Relaxed structures from a DFT study of atomic C adsorbed on Al/Ni-terminated NiAl(110) precovered with 10.7 O per nm²

They can include metastable forms and reference structures, such as a clean host or a free molecule. Learned potentials proposed many of the starting structures, and made any amorphous part.

A slab (Al32CNi32O10), relaxed in rev-vdW-DF2 with the first 32 atoms held:
75
Lattice="9.9787 0 0 -3.3262 9.408 0 0 0 20" pbc="T T F"
Ni 0 0 6
Al 2.495 0 6
Ni 4.989 0 6
Al 7.484 0 6
Al -0.832 2.352 6
Ni 1.663 2.352 6
Al 4.158 2.352 6
Ni 6.652 2.352 6
Ni -1.663 4.704 6
Al 0.832 4.704 6
Ni 3.326 4.704 6
Al 5.821 4.704 6
Al -2.495 7.056 6
Ni 0 7.056 6
Al 2.495 7.056 6
Ni 4.989 7.056 6
Al 0.832 1.176 8.037
Ni 3.326 1.176 8.037
Al 5.821 1.176 8.037
Ni 8.316 1.176 8.037
Ni 0 3.528 8.037
Al 2.495 3.528 8.037
Ni 4.989 3.528 8.037
Al 7.484 3.528 8.037
Al -0.832 5.88 8.037
Ni 1.663 5.88 8.037
Al 4.158 5.88 8.037
Ni 6.653 5.88 8.037
Ni -1.663 8.232 8.037
Al 0.832 8.232 8.037
Ni 3.326 8.232 8.037
Al 5.821 8.232 8.037
Al 7.509 0.035 9.911
Al 0.796 4.654 9.895
Al 9.137 2.338 9.993
Ni 4.993 0.065 10.095
Ni 1.651 2.287 10.128
Al 4.128 2.378 10.066
Ni 6.604 2.405 10.121
Ni 3.325 4.696 10.098
Al 5.794 4.731 10.072
Ni 8.258 4.671 10.128
Al -2.46 7.036 10.066
Ni -0.006 7.052 10.098
Al 2.507 7.072 10.082
Ni 5.05 7.081 10.095
Ni -3.259 9.38 10.121
Al -0.798 9.392 10.072
Ni 8.249 1.08 11.817
Ni 0.049 3.596 11.797
Ni 1.473 5.61 11.797
Ni 3.225 1.266 11.943
Ni 4.897 3.603 11.946
Ni 6.772 5.813 11.943
Ni -1.561 8.17 11.946
Ni 3.517 8.501 11.862
C 2.49 7.048 12.226
Al 5.85 1.231 12.455
Al 5.864 8.277 12.455
Al 4.091 5.944 12.633
Al 0.915 8.19 12.633
Al 0.636 1.355 12.855
Al 7.719 3.403 12.855
O 4.491 0.414 13.228
O 9.135 2.334 13.212
O 5.547 6.724 13.228
O 6.155 2.756 13.276
O -2.779 9.074 13.276
O 2.083 2.12 13.443
O 3.773 4.423 13.433
O 7.958 5.022 13.443
O -0.413 7.383 13.433
Al 2.133 3.855 13.585
Al -0.402 5.647 13.585
O 0.887 4.781 14.362

A slab (Al32CNi32O10), relaxed in rev-vdW-DF2 with the first 32 atoms held:
75
Lattice="9.9787 0 0 -3.3262 9.408 0 0 0 20" pbc="T T F"
Ni 0 0 6
Al 2.495 0 6
Ni 4.989 0 6
Al 7.484 0 6
Al -0.832 2.352 6
Ni 1.663 2.352 6
Al 4.158 2.352 6
Ni 6.652 2.352 6
Ni -1.663 4.704 6
Al 0.832 4.704 6
Ni 3.326 4.704 6
Al 5.821 4.704 6
Al -2.495 7.056 6
Ni 0 7.056 6
Al 2.495 7.056 6
Ni 4.989 7.056 6
Al 0.832 1.176 8.037
Ni 3.326 1.176 8.037
Al 5.821 1.176 8.037
Ni 8.316 1.176 8.037
Ni 0 3.528 8.037
Al 2.495 3.528 8.037
Ni 4.989 3.528 8.037
Al 7.484 3.528 8.037
Al -0.832 5.88 8.037
Ni 1.663 5.88 8.037
Al 4.158 5.88 8.037
Ni 6.653 5.88 8.037
Ni -1.663 8.232 8.037
Al 0.832 8.232 8.037
Ni 3.326 8.232 8.037
Al 5.821 8.232 8.037
Al 5.886 4.797 9.924
Al -0.897 9.315 9.924
Al -0.833 2.352 10.048
Al -2.495 7.056 10.022
Al 2.494 7.057 10.048
Al 7.42 0.046 10.092
Ni 9.895 0.01 10.102
Ni 1.628 2.301 10.106
Al 4.157 2.353 10.071
Ni 6.685 2.403 10.106
Ni -1.581 4.695 10.102
Al 0.895 4.659 10.092
Ni 3.362 4.754 10.106
Ni 0.036 6.981 10.101
Ni 4.952 7.132 10.101
Ni 1.626 9.361 10.106
Ni 3.139 0.917 11.772
Ni 5.171 3.791 11.772
Ni 8.247 1.278 11.945
Ni 0.063 3.43 11.945
Ni 1.777 5.853 11.945
Ni 6.671 5.912 11.862
Ni -1.686 8.204 11.862
Ni 3.208 8.263 11.945
C 4.155 2.354 12.222
Al -0.835 5.882 12.369
Al 5.819 8.233 12.369
Al 5.74 1.234 12.667
Al 2.571 3.474 12.668
O 9.431 0.336 13.261
Al 1.092 0.889 13.311
Al 7.219 3.819 13.312
O -1.12 4.372 13.262
Al 4.515 5.73 13.311
O 0.495 6.654 13.262
O 4.49 7.461 13.261
Al 0.469 8.385 13.311
O 7.069 2.095 13.438
O 1.241 2.613 13.438
O 2.94 5.015 13.438
O 2.044 9.101 13.437
O 6.032 5.008 13.855
O -1.047 9.107 13.855

A slab (Al32Ni32O10), relaxed in rev-vdW-DF2 with the first 32 atoms held:
74
Lattice="9.9787 0 0 -3.3262 9.408 0 0 0 20" pbc="T T F"
Ni 0 0 6
Al 2.495 0 6
Ni 4.989 0 6
Al 7.484 0 6
Al -0.832 2.352 6
Ni 1.663 2.352 6
Al 4.158 2.352 6
Ni 6.652 2.352 6
Ni -1.663 4.704 6
Al 0.832 4.704 6
Ni 3.326 4.704 6
Al 5.821 4.704 6
Al -2.495 7.056 6
Ni 0 7.056 6
Al 2.495 7.056 6
Ni 4.989 7.056 6
Al 0.832 1.176 8.037
Ni 3.326 1.176 8.037
Al 5.821 1.176 8.037
Ni 8.316 1.176 8.037
Ni 0 3.528 8.037
Al 2.495 3.528 8.037
Ni 4.989 3.528 8.037
Al 7.484 3.528 8.037
Al -0.832 5.88 8.037
Ni 1.663 5.88 8.037
Al 4.158 5.88 8.037
Ni 6.653 5.88 8.037
Ni -1.663 8.232 8.037
Al 0.832 8.232 8.037
Ni 3.326 8.232 8.037
Al 5.821 8.232 8.037
Al 2.494 0 10.026
Al -0.833 2.352 10.024
Al 4.157 2.353 9.971
Al 5.821 4.705 10.026
Al -2.495 7.056 9.971
Al 2.494 7.057 10.024
Al 7.483 0.001 10.066
Ni 9.953 0.029 10.104
Ni 6.686 2.339 10.104
Ni 1.627 2.366 10.104
Ni -1.639 4.676 10.104
Al 0.831 4.704 10.066
Ni 3.301 4.734 10.104
Ni 0.034 7.042 10.104
Ni 4.954 7.071 10.104
Ni 1.687 9.381 10.104
Ni 3.382 1.261 11.815
Ni 4.928 3.447 11.814
Ni 6.709 5.964 11.815
Ni -1.724 8.151 11.815
Ni 8.339 1.215 11.906
Ni -0.029 3.492 11.906
Ni 1.687 5.919 11.906
Ni 3.297 8.197 11.905
Al 5.787 1.2 12.415
Al 2.523 3.508 12.416
Al -0.864 5.903 12.413
Al 5.849 8.213 12.413
Al 1.107 0.981 13.088
Al 7.204 3.726 13.089
Al 4.433 5.685 13.088
Al 0.552 8.43 13.088
O 9.501 0.313 13.29
O 7.101 2.01 13.292
O 1.209 2.698 13.292
O -1.191 4.395 13.291
O 2.849 5.017 13.292
O 0.449 6.713 13.291
O 4.535 7.402 13.29
O 2.135 9.1 13.291
O 2.491 0 13.551
O 5.819 4.707 13.551
